Relaxed structures: amorphous Si0.7P0.3O1.84N0.2 on GaN

The learned potential PET-MAD made the insulator by melting and quenching. DFT then relaxed each cell, the stacks only partly.

A periodic stack with two interfaces, and hydrogen caps where the channel is cut (Ga120H18N130O80P12Si28), relaxed in r2SCAN:
388
Lattice="9.5674 5.5237 0 -9.5674 5.5237 0 0 0 46.9066" pbc="T T T"
Ga -6.391 5.522 0.025
Ga 0.011 5.488 0.028
Ga 0.036 11.013 0.01
Ga 1.618 8.232 0.111
Ga 4.775 8.289 0.086
Ga 1.632 2.742 0.159
N -3.137 1.83 0.493
N 0.014 1.814 0.641
N 4.82 4.537 0.56
N -1.605 4.599 0.635
N -3.123 7.304 0.614
N -4.813 4.6 0.665
N 1.621 4.602 0.669
N -6.35 7.323 0.715
N 0.034 7.327 0.671
N 3.214 7.322 0.689
N -1.528 10.082 0.67
N 1.608 10.07 0.661
Ga -3.171 1.837 2.539
Ga 4.789 4.586 2.54
Ga -0.005 1.837 2.592
Ga -4.785 4.615 2.596
Ga -1.604 4.605 2.569
Ga 1.598 4.614 2.604
Ga -6.363 7.359 2.619
Ga -3.178 7.353 2.552
Ga -0.005 7.362 2.603
Ga 3.19 7.356 2.619
Ga -1.583 10.116 2.589
Ga 1.596 10.123 2.603
N 0 0 3.237
N -4.784 2.762 3.237
N -1.595 2.762 3.237
N 1.595 2.762 3.237
N 4.784 2.762 3.237
N -6.378 5.524 3.237
N -3.189 5.524 3.237
N 0 5.524 3.237
N 3.189 5.524 3.237
N 6.378 5.524 3.237
N -1.595 8.286 3.237
N 1.595 8.286 3.237
Ga 0 0 5.194
Ga -4.784 2.762 5.194
Ga -1.595 2.762 5.194
Ga 1.595 2.762 5.194
Ga 4.784 2.762 5.194
Ga -6.378 5.524 5.194
Ga -3.189 5.524 5.194
Ga 0 5.524 5.194
Ga 3.189 5.524 5.194
Ga 6.378 5.524 5.194
Ga -1.595 8.286 5.194
Ga 1.595 8.286 5.194
N -3.189 1.841 5.835
N 0 1.841 5.835
N 3.189 1.841 5.835
N -7.973 4.603 5.835
N -4.784 4.603 5.835
N -1.595 4.603 5.835
N 1.595 4.603 5.835
N 4.784 4.603 5.835
N 7.973 4.603 5.835
N -3.189 7.365 5.835
N 0 7.365 5.835
N 3.189 7.365 5.835
Ga -3.189 1.841 7.792
Ga 0 1.841 7.792
Ga 3.189 1.841 7.792
Ga -7.973 4.603 7.792
Ga -4.784 4.603 7.792
Ga -1.595 4.603 7.792
Ga 1.595 4.603 7.792
Ga 4.784 4.603 7.792
Ga 7.973 4.603 7.792
Ga -3.189 7.365 7.792
Ga 0 7.365 7.792
Ga 3.189 7.365 7.792
N 0 0 8.432
N -4.784 2.762 8.432
N -1.595 2.762 8.432
N 1.595 2.762 8.432
N 4.784 2.762 8.432
N -6.378 5.524 8.432
N -3.189 5.524 8.432
N 0 5.524 8.432
N 3.189 5.524 8.432
N 6.378 5.524 8.432
N -1.595 8.286 8.432
N 1.595 8.286 8.432
Ga 0 0 10.389
Ga -4.784 2.762 10.389
Ga -1.595 2.762 10.389
Ga 1.595 2.762 10.389
Ga 4.784 2.762 10.389
Ga -6.378 5.524 10.389
Ga -3.189 5.524 10.389
Ga 0 5.524 10.389
Ga 3.189 5.524 10.389
Ga 6.378 5.524 10.389
Ga -1.595 8.286 10.389
Ga 1.595 8.286 10.389
N -3.189 1.841 11.029
N 0 1.841 11.029
N 3.189 1.841 11.029
N -7.973 4.603 11.029
N -4.784 4.603 11.029
N -1.595 4.603 11.029
N 1.595 4.603 11.029
N 4.784 4.603 11.029
N 7.973 4.603 11.029
N -3.189 7.365 11.029
N 0 7.365 11.029
N 3.189 7.365 11.029
H -3.189 1.841 12.049
H 0 1.841 12.049
H 3.189 1.841 12.049
H -7.973 4.603 12.049
H -1.595 4.603 12.049
H 4.784 4.603 12.049
H -3.189 7.365 12.049
H 0 7.365 12.049
H 3.189 7.365 12.049
H -3.189 1.841 16.009
H 0 1.841 16.009
H 3.189 1.841 16.009
H -7.973 4.603 16.009
H -1.595 4.603 16.009
H 4.784 4.603 16.009
H -3.189 7.365 16.009
H 0 7.365 16.009
H 3.189 7.365 16.009
N -3.189 1.841 17.029
N 0 1.841 17.029
N 3.189 1.841 17.029
N -7.973 4.603 17.029
N -4.784 4.603 17.029
N -1.595 4.603 17.029
N 1.595 4.603 17.029
N 4.784 4.603 17.029
N 7.973 4.603 17.029
N -3.189 7.365 17.029
N 0 7.365 17.029
N 3.189 7.365 17.029
Ga 0 0 17.669
Ga -4.784 2.762 17.669
Ga -1.595 2.762 17.669
Ga 1.595 2.762 17.669
Ga 4.784 2.762 17.669
Ga -6.378 5.524 17.669
Ga -3.189 5.524 17.669
Ga 0 5.524 17.669
Ga 3.189 5.524 17.669
Ga 6.378 5.524 17.669
Ga -1.595 8.286 17.669
Ga 1.595 8.286 17.669
N 0 0 19.626
N -4.784 2.762 19.626
N -1.595 2.762 19.626
N 1.595 2.762 19.626
N 4.784 2.762 19.626
N -6.378 5.524 19.626
N -3.189 5.524 19.626
N 0 5.524 19.626
N 3.189 5.524 19.626
N 6.378 5.524 19.626
N -1.595 8.286 19.626
N 1.595 8.286 19.626
Ga -3.189 1.841 20.266
Ga 0 1.841 20.266
Ga 3.189 1.841 20.266
Ga -7.973 4.603 20.266
Ga -4.784 4.603 20.266
Ga -1.595 4.603 20.266
Ga 1.595 4.603 20.266
Ga 4.784 4.603 20.266
Ga 7.973 4.603 20.266
Ga -3.189 7.365 20.266
Ga 0 7.365 20.266
Ga 3.189 7.365 20.266
N -3.189 1.841 22.223
N 0 1.841 22.223
N 3.189 1.841 22.223
N -7.973 4.603 22.223
N -4.784 4.603 22.223
N -1.595 4.603 22.223
N 1.595 4.603 22.223
N 4.784 4.603 22.223
N 7.973 4.603 22.223
N -3.189 7.365 22.223
N 0 7.365 22.223
N 3.189 7.365 22.223
Ga 0 0 22.863
Ga -4.784 2.762 22.863
Ga -1.595 2.762 22.863
Ga 1.595 2.762 22.863
Ga 4.784 2.762 22.863
Ga -6.378 5.524 22.863
Ga -3.189 5.524 22.863
Ga 0 5.524 22.863
Ga 3.189 5.524 22.863
Ga 6.378 5.524 22.863
Ga -1.595 8.286 22.863
Ga 1.595 8.286 22.863
N 0 0 24.82
N -4.784 2.762 24.82
N -1.595 2.762 24.82
N 1.595 2.762 24.82
N 4.784 2.762 24.82
N -6.378 5.524 24.82
N -3.189 5.524 24.82
N 0 5.524 24.82
N 3.189 5.524 24.82
N 6.378 5.524 24.82
N -1.595 8.286 24.82
N 1.595 8.286 24.82
Ga -4.793 4.61 25.416
Ga -3.209 7.378 25.43
Ga -0.001 7.359 25.437
Ga 3.185 7.371 25.405
Ga -3.188 1.842 25.476
Ga 0.007 1.822 25.517
Ga 3.19 1.875 25.503
Ga -1.588 4.608 25.453
Ga 1.588 4.613 25.49
Ga 4.787 4.602 25.466
Ga 7.973 4.615 25.481
Ga 1.584 10.128 25.454
N -3.276 7.407 27.348
N 3.183 7.43 27.322
N -7.992 4.617 27.387
N -1.608 4.635 27.399
N 4.77 4.649 27.39
N 7.938 4.638 27.435
N -4.825 4.652 27.362
N -0.021 7.384 27.364
N -0.011 1.792 27.528
N -3.215 1.897 27.502
N 3.155 1.959 27.5
N 1.562 4.675 27.469
Ga -4.839 2.836 27.915
Ga -3.212 5.584 27.904
Ga -1.64 8.299 27.932
Ga -6.425 5.598 27.967
Ga 3.204 5.595 27.99
Ga 1.564 8.301 27.969
Ga -1.596 2.798 28.062
Ga 1.529 2.838 28.148
Ga 6.339 5.546 28.118
Ga -0.047 5.604 28.122
Ga 4.792 2.853 28.169
Ga -0.007 10.936 28.208
O -1.814 7.739 29.617
O -3.608 5.394 29.706
O 3.566 6.076 29.719
O -6.586 5.708 29.757
O 1.645 7.872 29.758
O -1.382 3.035 29.909
O 6.324 5.521 29.929
O 0.046 10.17 29.898
O 4.995 3.193 29.974
O 1.078 3.32 29.968
N -0.388 5.468 30.084
O -5.577 3.229 30.256
P -0.246 3.893 30.501
Si 3.013 7.382 30.462
Si 5.643 4.39 30.845
Si -1.116 6.912 30.758
Si -6.232 4.674 30.891
P -3.525 5.404 31.198
Si 0.448 9.435 31.272
O -0.119 7.894 31.552
O -2.979 4.054 31.682
O -2.496 6.448 31.706
O 2.023 9.73 31.712
O -4.975 5.427 31.765
O -2.701 9.419 31.868
O 4.614 4.906 32.01
O 2.979 6.996 32.046
N -0.367 3.752 32.206
O 1.97 4.584 32.234
O -0.403 10.173 32.511
Si 3.269 5.505 32.584
O 1.622 2.097 32.806
Si -1.981 3.715 32.919
P 1.159 3.465 32.965
P -1.804 9.807 33.063
O -2.551 2.223 33.209
O -1.794 8.423 33.814
N 7.273 5.399 34.014
O -2.238 4.686 34.14
O 3.267 5.393 34.23
P -2.168 1.348 34.449
O 0.53 7.606 34.415
N 1.12 3.955 34.609
O -0.697 1.887 34.731
P -0.785 7.882 34.973
P 2.32 4.874 35.34
O -3.034 1.806 35.615
O -1.558 6.693 35.575
Si 0.024 3.007 35.705
Si -2.125 5.153 35.749
O -0.877 9.022 36.005
O -0.958 4.126 36.237
O 1.866 6.062 36.2
O 3.081 3.918 36.271
O -3.403 5.095 36.635
O 6.56 5.061 36.602
O 4.319 6.669 36.761
O 0.768 2.23 36.86
Si 5.954 6.529 37.074
Si -1.755 9.77 37.193
Si 2.887 6.631 37.499
O 8.909 5.243 37.783
Si 3.352 3.938 37.968
O -4.181 6.865 38.131
O 4.901 3.884 38.167
O 2.288 7.889 38.249
O -2.218 8.646 38.237
Si 0.977 2.57 38.463
Si -3.44 5.428 38.464
O 2.814 5.359 38.485
O -1.762 5.551 38.478
N 6.446 6.982 38.528
O 2.587 2.698 38.602
O -4.135 3.965 38.731
O 0.355 4.007 38.711
Si -3.708 8.26 38.763
Si 0.012 10.939 39.236
O 1.362 10.082 39.251
O 0.429 1.432 39.415
Si -3.304 2.778 39.498
Si -0.92 4.629 39.519
Si 1.841 8.614 39.676
O -1.838 3.39 39.93
O -3.492 5.74 40.259
O 0.602 7.843 40.343
O 8.55 4.949 40.378
O -3.841 8.321 40.362
O 3.107 8.787 40.636
O -0.234 5.462 40.709
N -3.982 2.466 41.11
Si -3.351 7.001 41.2
Si -0.28 6.93 41.363
O -1.816 7.373 41.579
Si 7.91 5.444 41.752
O -1.477 1.571 41.924
O 6.28 5.689 41.943
Si 4.106 8.526 41.861
P 6.52 7.261 42.252
O -4.311 6.883 42.552
O 0.392 7.09 42.824
O 3.35 7.416 42.846
O -5.003 4.186 42.898
O -1.184 10.018 42.936
O -1.31 4.527 43.055
O 1.601 10.031 43.112
O 3.566 3.111 43.208
O 1.12 3.867 43.374
O -3.481 8.985 43.373
O 1.706 1.446 43.464
N -3.309 2.232 43.682
P -4.546 7.916 43.705
P 2.173 2.86 43.888
Si -4.113 3.607 44.149
P -0.369 4.317 44.15
P -7.937 5.48 44.203
Si -2.088 9.477 44.172
Si 0.08 7.24 44.393
Si 3.137 7.291 44.435
N -0.01 5.645 45.04
O 1.607 7.814 45.023
N -1.173 8.255 44.961
O 6.921 5.084 45.143
O -6.697 5.436 45.111
O -9.199 5.608 45.09
O 3.353 5.847 45.068
N -4.583 7.401 45.135
O 4.195 8.398 45.145
O -0.573 3.16 45.157
O -3.361 4.55 45.188
O 2.332 3.007 45.368
Ga -1.505 2.814 46.799
Ga -3.231 5.472 46.795
Ga -4.757 8.17 46.805
Ga 6.45 5.446 46.851
Ga 3.224 5.478 46.876
Ga -1.541 8.241 46.861

A periodic stack with two interfaces, and hydrogen caps where the channel is cut (Ga120H18N130O80P12Si28), relaxed in r2SCAN:
388
Lattice="9.5674 5.5237 0 -9.5674 5.5237 0 0 0 48.3719" pbc="T T T"
Ga -0.011 0.013 0.013
Ga -6.38 5.569 0.026
Ga 1.607 8.321 0.001
Ga -1.606 2.766 0.117
Ga -0.014 5.499 0.075
Ga -3.14 5.556 0.103
Ga 1.585 2.747 0.221
N -0.005 7.378 0.53
N -3.233 1.882 0.648
N 3.225 1.871 0.646
N 4.76 4.601 0.599
N 7.936 4.641 0.57
N -4.777 4.65 0.647
N 3.191 7.336 0.569
N -0.015 1.84 0.72
N -7.979 4.618 0.686
N 1.584 4.608 0.679
N -3.18 7.391 0.68
N -1.562 4.607 0.763
Ga 4.78 4.601 2.549
Ga 7.961 4.61 2.545
Ga -0.009 1.836 2.64
Ga -7.976 4.607 2.606
Ga -4.782 4.608 2.592
Ga 1.597 4.614 2.621
Ga -6.355 7.365 2.602
Ga -3.189 7.376 2.593
Ga -0.007 7.374 2.556
Ga 3.194 7.355 2.553
Ga 6.365 7.367 2.587
Ga -1.59 4.603 2.655
N 0 0 3.237
N -4.784 2.762 3.237
N -1.595 2.762 3.237
N 1.595 2.762 3.237
N 4.784 2.762 3.237
N -6.378 5.524 3.237
N -3.189 5.524 3.237
N 0 5.524 3.237
N 3.189 5.524 3.237
N 6.378 5.524 3.237
N -1.595 8.286 3.237
N 1.595 8.286 3.237
Ga 0 0 5.194
Ga -4.784 2.762 5.194
Ga -1.595 2.762 5.194
Ga 1.595 2.762 5.194
Ga 4.784 2.762 5.194
Ga -6.378 5.524 5.194
Ga -3.189 5.524 5.194
Ga 0 5.524 5.194
Ga 3.189 5.524 5.194
Ga 6.378 5.524 5.194
Ga -1.595 8.286 5.194
Ga 1.595 8.286 5.194
N -3.189 1.841 5.835
N 0 1.841 5.835
N 3.189 1.841 5.835
N -7.973 4.603 5.835
N -4.784 4.603 5.835
N -1.595 4.603 5.835
N 1.595 4.603 5.835
N 4.784 4.603 5.835
N 7.973 4.603 5.835
N -3.189 7.365 5.835
N 0 7.365 5.835
N 3.189 7.365 5.835
Ga -3.189 1.841 7.792
Ga 0 1.841 7.792
Ga 3.189 1.841 7.792
Ga -7.973 4.603 7.792
Ga -4.784 4.603 7.792
Ga -1.595 4.603 7.792
Ga 1.595 4.603 7.792
Ga 4.784 4.603 7.792
Ga 7.973 4.603 7.792
Ga -3.189 7.365 7.792
Ga 0 7.365 7.792
Ga 3.189 7.365 7.792
N 0 0 8.432
N -4.784 2.762 8.432
N -1.595 2.762 8.432
N 1.595 2.762 8.432
N 4.784 2.762 8.432
N -6.378 5.524 8.432
N -3.189 5.524 8.432
N 0 5.524 8.432
N 3.189 5.524 8.432
N 6.378 5.524 8.432
N -1.595 8.286 8.432
N 1.595 8.286 8.432
Ga 0 0 10.389
Ga -4.784 2.762 10.389
Ga -1.595 2.762 10.389
Ga 1.595 2.762 10.389
Ga 4.784 2.762 10.389
Ga -6.378 5.524 10.389
Ga -3.189 5.524 10.389
Ga 0 5.524 10.389
Ga 3.189 5.524 10.389
Ga 6.378 5.524 10.389
Ga -1.595 8.286 10.389
Ga 1.595 8.286 10.389
N -3.189 1.841 11.029
N 0 1.841 11.029
N 3.189 1.841 11.029
N -7.973 4.603 11.029
N -4.784 4.603 11.029
N -1.595 4.603 11.029
N 1.595 4.603 11.029
N 4.784 4.603 11.029
N 7.973 4.603 11.029
N -3.189 7.365 11.029
N 0 7.365 11.029
N 3.189 7.365 11.029
H -3.189 1.841 12.049
H 0 1.841 12.049
H 3.189 1.841 12.049
H -7.973 4.603 12.049
H -1.595 4.603 12.049
H 4.784 4.603 12.049
H -3.189 7.365 12.049
H 0 7.365 12.049
H 3.189 7.365 12.049
H -3.189 1.841 16.009
H 0 1.841 16.009
H 3.189 1.841 16.009
H -7.973 4.603 16.009
H -1.595 4.603 16.009
H 4.784 4.603 16.009
H -3.189 7.365 16.009
H 0 7.365 16.009
H 3.189 7.365 16.009
N -3.189 1.841 17.029
N 0 1.841 17.029
N 3.189 1.841 17.029
N -7.973 4.603 17.029
N -4.784 4.603 17.029
N -1.595 4.603 17.029
N 1.595 4.603 17.029
N 4.784 4.603 17.029
N 7.973 4.603 17.029
N -3.189 7.365 17.029
N 0 7.365 17.029
N 3.189 7.365 17.029
Ga 0 0 17.669
Ga -4.784 2.762 17.669
Ga -1.595 2.762 17.669
Ga 1.595 2.762 17.669
Ga 4.784 2.762 17.669
Ga -6.378 5.524 17.669
Ga -3.189 5.524 17.669
Ga 0 5.524 17.669
Ga 3.189 5.524 17.669
Ga 6.378 5.524 17.669
Ga -1.595 8.286 17.669
Ga 1.595 8.286 17.669
N 0 0 19.626
N -4.784 2.762 19.626
N -1.595 2.762 19.626
N 1.595 2.762 19.626
N 4.784 2.762 19.626
N -6.378 5.524 19.626
N -3.189 5.524 19.626
N 0 5.524 19.626
N 3.189 5.524 19.626
N 6.378 5.524 19.626
N -1.595 8.286 19.626
N 1.595 8.286 19.626
Ga -3.189 1.841 20.266
Ga 0 1.841 20.266
Ga 3.189 1.841 20.266
Ga -7.973 4.603 20.266
Ga -4.784 4.603 20.266
Ga -1.595 4.603 20.266
Ga 1.595 4.603 20.266
Ga 4.784 4.603 20.266
Ga 7.973 4.603 20.266
Ga -3.189 7.365 20.266
Ga 0 7.365 20.266
Ga 3.189 7.365 20.266
N -3.189 1.841 22.223
N 0 1.841 22.223
N 3.189 1.841 22.223
N -7.973 4.603 22.223
N -4.784 4.603 22.223
N -1.595 4.603 22.223
N 1.595 4.603 22.223
N 4.784 4.603 22.223
N 7.973 4.603 22.223
N -3.189 7.365 22.223
N 0 7.365 22.223
N 3.189 7.365 22.223
Ga 0 0 22.863
Ga -4.784 2.762 22.863
Ga -1.595 2.762 22.863
Ga 1.595 2.762 22.863
Ga 4.784 2.762 22.863
Ga -6.378 5.524 22.863
Ga -3.189 5.524 22.863
Ga 0 5.524 22.863
Ga 3.189 5.524 22.863
Ga 6.378 5.524 22.863
Ga -1.595 8.286 22.863
Ga 1.595 8.286 22.863
N 0 0 24.82
N -4.784 2.762 24.82
N -1.595 2.762 24.82
N 1.595 2.762 24.82
N 4.784 2.762 24.82
N -6.378 5.524 24.82
N -3.189 5.524 24.82
N 0 5.524 24.82
N 3.189 5.524 24.82
N 6.378 5.524 24.82
N -1.595 8.286 24.82
N 1.595 8.286 24.82
Ga -4.773 4.619 25.443
Ga 7.978 4.611 25.428
Ga -6.381 7.362 25.416
Ga -3.194 7.363 25.423
Ga -3.173 1.845 25.479
Ga -0.008 1.836 25.53
Ga -1.608 4.58 25.46
Ga 1.604 4.583 25.473
Ga 4.787 4.593 25.454
Ga 0.009 7.378 25.457
Ga 3.183 7.365 25.451
Ga 1.582 10.127 25.49
N -6.391 7.323 27.31
N -3.18 7.36 27.325
N -1.585 10.129 27.334
N -1.589 4.533 27.426
N -4.727 4.646 27.385
N 4.782 4.558 27.404
N 3.186 7.348 27.376
N -3.151 1.836 27.453
N -0.017 1.809 27.523
N 1.589 4.544 27.5
N 0.023 7.359 27.475
N 1.576 10.107 27.476
Ga -4.765 2.763 27.929
Ga -6.358 5.507 27.942
Ga -0.023 5.496 27.854
Ga -1.631 8.282 27.936
Ga 3.215 5.514 28.027
Ga 6.369 5.499 27.972
Ga -4.79 8.217 27.99
Ga 1.633 2.648 28.139
Ga -3.136 5.573 28.076
Ga -0.041 11.008 28.142
Ga 1.636 8.262 28.177
Ga -1.583 2.735 28.268
O -4.867 3.083 29.692
O -2.394 5.916 29.693
O -4.931 7.611 29.683
O -1.876 8.631 29.725
O 1.965 2.065 29.84
O 6.531 5.356 29.825
O 3.3 5.493 29.811
O -6.269 5.308 29.959
N 1.955 8.399 30.049
O -0.524 10.729 29.988
O -1.441 2.784 30.107
P 7.712 4.512 30.331
Si -6.155 3.679 30.421
Si -6.217 6.999 30.458
O -0.155 6.778 30.759
Si -1.663 6.205 31.079
Si 1.15 7.578 31.331
Si 3.329 5.604 31.377
Si -1.688 3.195 31.645
O -1.569 4.794 31.848
O 4.675 6.453 31.878
O -2.085 9.826 31.859
O -3.272 2.773 32.037
O -5.709 3.374 31.996
O 3.361 4.124 31.997
O 2.093 6.417 31.984
O -2.438 7.322 31.997
N -5.971 7.035 32.084
P 4.925 7.85 32.471
O 0.887 8.67 32.476
P 3.898 2.861 32.737
O -0.85 2.499 32.841
O 5.417 3.296 32.92
P -2.582 8.598 32.855
O 4.759 7.737 33.99
O 3.217 3.023 34.11
O -1.933 8.795 34.121
Si 1.117 8.939 34.07
O -4.257 4.649 34.342
O -2.062 5.993 34.37
O 0.412 10.323 34.409
Si -0.725 2.779 34.477
O 2.708 9.191 34.453
O 0.573 3.696 34.72
O 0.522 7.654 34.809
O -2.148 3.497 34.909
Si -5.34 3.55 34.906
P -2.82 4.934 35.002
O -0.625 1.405 35.334
O -7.604 6.642 35.253
P 3.173 2.095 35.45
Si 0.55 0.32 35.63
O -5.108 6.954 35.62
O 1.671 5.704 36.016
Si 1.193 4.15 36.191
Si 0.818 7.042 36.275
N 2.724 3.277 36.48
O -5.078 3.418 36.486
O -3.135 5.147 36.515
O 1.693 8.191 37.025
O 0.521 10.555 37.037
O -0.466 6.742 37.251
N 0.166 3.783 37.395
Si -4.087 4.249 37.498
O -6.699 6.691 37.874
Si 3.087 2.802 38.09
Si 1.151 9.355 38.058
O -3.08 3.277 38.268
O 4.645 3.069 38.517
O -4.871 5.209 38.554
Si -0.149 6.867 38.859
Si 0.579 4.048 38.961
P -6.354 5.642 38.976
O 0.132 8.457 39.023
N -7.273 4.44 39.054
O 0.868 5.678 39.271
N 2.068 3.24 39.391
Si -2.263 3.148 39.662
O -0.72 3.546 39.876
O 6.348 4.516 39.949
O -2.482 1.582 40.012
Si 5.348 3.238 39.977
O -1.334 6.49 39.964
O -6.237 6.537 40.246
O -3.565 7.206 40.306
O -2.982 4.621 40.378
P -2.6 6.081 40.7
Si 2.768 2.531 40.812
P 6.526 5.841 40.932
O 4.199 3.282 41.099
N 5.068 6.269 41.337
O 7.573 5.52 41.918
N 1.84 2.554 42.14
O -2.423 6.092 42.236
O -6.791 5.197 42.413
O 3.982 8.485 42.507
Si 5.107 7.265 42.635
O -3.086 2.698 42.671
P -5.881 4.338 43.129
O -0.431 2.573 43.277
P 1.101 2.559 43.435
O -4.535 5.026 43.577
Si -3.026 5.66 43.742
Si -1.967 2.686 43.814
O 4.951 6.533 44.097
O 1.421 1.352 44.406
O 1.392 3.85 44.364
N -2.048 4.374 44.427
O -6.564 3.842 44.517
O -3.077 7.076 44.504
O -2.177 1.357 44.716
O 6.339 4.27 44.73
Si 6.125 5.866 45.029
Si -3.158 8.369 45.552
Si 1.508 4.188 45.939
Si 1.494 1.008 45.983
P -6.537 3.981 46.049
Si -1.621 4.484 46.065
O 0.054 4.908 46.449
O 2.674 5.087 46.513
N -6.704 5.564 46.462
O -4.49 8.197 46.483
O -1.822 8.422 46.473
O 1.864 8.633 46.546
O 0.176 0.378 46.603
O 1.619 2.626 46.636
O -5.206 3.428 46.577
O 5.766 6.003 46.609
O -1.656 3.021 46.7
O -2.506 5.607 46.768
Ga -4.799 2.807 48.327
Ga 3.18 5.482 48.269
Ga 6.319 5.579 48.283
Ga -4.732 8.292 48.28
Ga -1.644 8.303 48.26
